Relaxed surfaces of UPb3 (Pm-3m)

Miller indices refer to the conventional cell with roughly a = 4.8 Å. A slab's termination, or an adsorbate's site, needn't be the most stable one. Unless it was free, the lattice is the bulk crystal's, which may come from another functional.

A (111) slab (18 Pb and 6 U atoms), relaxed in RPBE:
24
Lattice="6.9573 0 0 0 12.0202 0 0 0 21.0935" pbc="T T F"
Pb 1.761 1.005 7.569
Pb 5.197 1.005 7.569
Pb 3.479 3.954 7.569
Pb 1.718 7.015 7.569
Pb 5.239 7.015 7.569
Pb 0 9.964 7.569
U 0 3.99 7.977
U 3.479 10.001 7.977
Pb 0 1.983 10.547
U 3.479 1.983 10.547
Pb 1.739 4.988 10.547
Pb 5.218 4.988 10.547
U 0 7.993 10.547
Pb 3.479 7.993 10.547
Pb 1.739 10.998 10.547
Pb 5.218 10.998 10.547
U 3.479 5.986 13.117
U 0 11.996 13.117
Pb 3.479 0.012 13.524
Pb 1.761 2.961 13.524
Pb 5.197 2.961 13.524
Pb 0 6.023 13.524
Pb 1.718 8.971 13.524
Pb 5.239 8.971 13.524

A (111) slab with H added as an adsorbate (1 H, 18 Pb and 6 U atoms, net moment 0.3 μB), relaxed in RPBE with the first 16 atoms held:
25
Lattice="6.9573 0 0 0 12.0202 0 0 0 21.0935" pbc="T T F"
Pb 1.761 1.005 6.319
Pb 5.197 1.005 6.319
Pb 3.479 3.954 6.319
Pb 1.718 7.015 6.319
Pb 5.239 7.015 6.319
Pb 0 9.964 6.319
U 0 3.99 6.727
U 3.479 10.001 6.727
Pb 0 1.983 9.297
U 3.479 1.983 9.297
Pb 1.739 4.988 9.297
Pb 5.218 4.988 9.297
U 0 7.993 9.297
Pb 3.479 7.993 9.297
Pb 1.739 10.998 9.297
Pb 5.218 10.998 9.297
U 3.481 6.001 11.938
U 0.001 12.01 11.869
Pb 3.478 0.021 12.275
Pb 1.75 2.971 12.254
Pb 5.211 2.969 12.257
Pb -0.001 6.02 12.259
Pb 1.72 8.993 12.26
Pb 5.239 8.995 12.258
H 3.502 6.001 13.978

A (111) slab with CO added as an adsorbate (1 C, 1 O, 18 Pb and 6 U atoms, net moment 0.1 μB), relaxed in RPBE with the first 16 atoms held:
26
Lattice="6.9573 0 0 0 12.0202 0 0 0 21.0935" pbc="T T F"
Pb 1.761 1.005 6.319
Pb 5.197 1.005 6.319
Pb 3.479 3.954 6.319
Pb 1.718 7.015 6.319
Pb 5.239 7.015 6.319
Pb 0 9.964 6.319
U 0 3.99 6.727
U 3.479 10.001 6.727
Pb 0 1.983 9.297
U 3.479 1.983 9.297
Pb 1.739 4.988 9.297
Pb 5.218 4.988 9.297
U 0 7.993 9.297
Pb 3.479 7.993 9.297
Pb 1.739 10.998 9.297
Pb 5.218 10.998 9.297
U 0 0.02 11.926
U 3.479 6.008 11.875
Pb 3.478 0.025 12.269
Pb 1.76 2.994 12.261
Pb 5.197 2.995 12.261
Pb 0 6.047 12.278
Pb 1.721 8.993 12.264
Pb 5.236 8.993 12.264
C 6.955 0.358 14.327
O 6.954 0.488 15.482
